Relaxed crystal structures

BiTaO4 (I41/a), relaxed in r2SCAN:
{"group": "I4_1/a", "origin": 2, "cell": {"a": 5.323, "c": 11.324}, "sites": [["Bi", "4b", 0, 0.25, 0.625], ["Ta", "4a", 0, 0.25, 0.125], ["O", "16f", 0.172, 1.0072, 0.2136]]}

Bi2TaO4(AsO4) (I-4), relaxed in r2SCAN:
{"group": "I-4", "cell": {"a": 5.226, "c": 11.483}, "sites": [["As", "2a", 0, 0, 0], ["Ta", "2d", 0, 0.5, 0.75], ["Bi", "2b", 0, 0, 0.5], ["Bi", "2c", 0, 0.5, 0.25], ["O", "8g", 0.1631, 0.7821, 0.0821], ["O", "8g", 0.846, 0.7678, 0.6676]]}

Bi2NbO4(AsO4) (I-4), relaxed in r2SCAN:
{"group": "I-4", "cell": {"a": 5.224, "c": 11.489}, "sites": [["As", "2a", 0, 0, 0], ["Nb", "2d", 0, 0.5, 0.75], ["Bi", "2b", 0, 0, 0.5], ["Bi", "2c", 0, 0.5, 0.25], ["O", "8g", 0.1623, 0.7809, 0.0818], ["O", "8g", 0.8464, 0.7683, 0.6681]]}

Bi2WSiO8 (I-4), relaxed in r2SCAN:
{"group": "I-4", "cell": {"a": 5.151, "c": 11.392}, "sites": [["Si", "2a", 0, 0, 0], ["W", "2d", 0, 0.5, 0.75], ["Bi", "2b", 0, 0, 0.5], ["Bi", "2c", 0, 0.5, 0.25], ["O", "8g", 0.1547, 0.7817, 0.0818], ["O", "8g", 0.8572, 0.7635, 0.6707]]}

Bi2GeWO8 (I-4), relaxed in r2SCAN:
{"group": "I-4", "cell": {"a": 5.216, "c": 11.414}, "sites": [["Ge", "2a", 0, 0, 0], ["W", "2d", 0, 0.5, 0.75], ["Bi", "2b", 0, 0, 0.5], ["Bi", "2c", 0, 0.5, 0.25], ["O", "8g", 0.165, 0.7677, 0.0864], ["O", "8g", 0.8502, 0.7538, 0.6692]]}
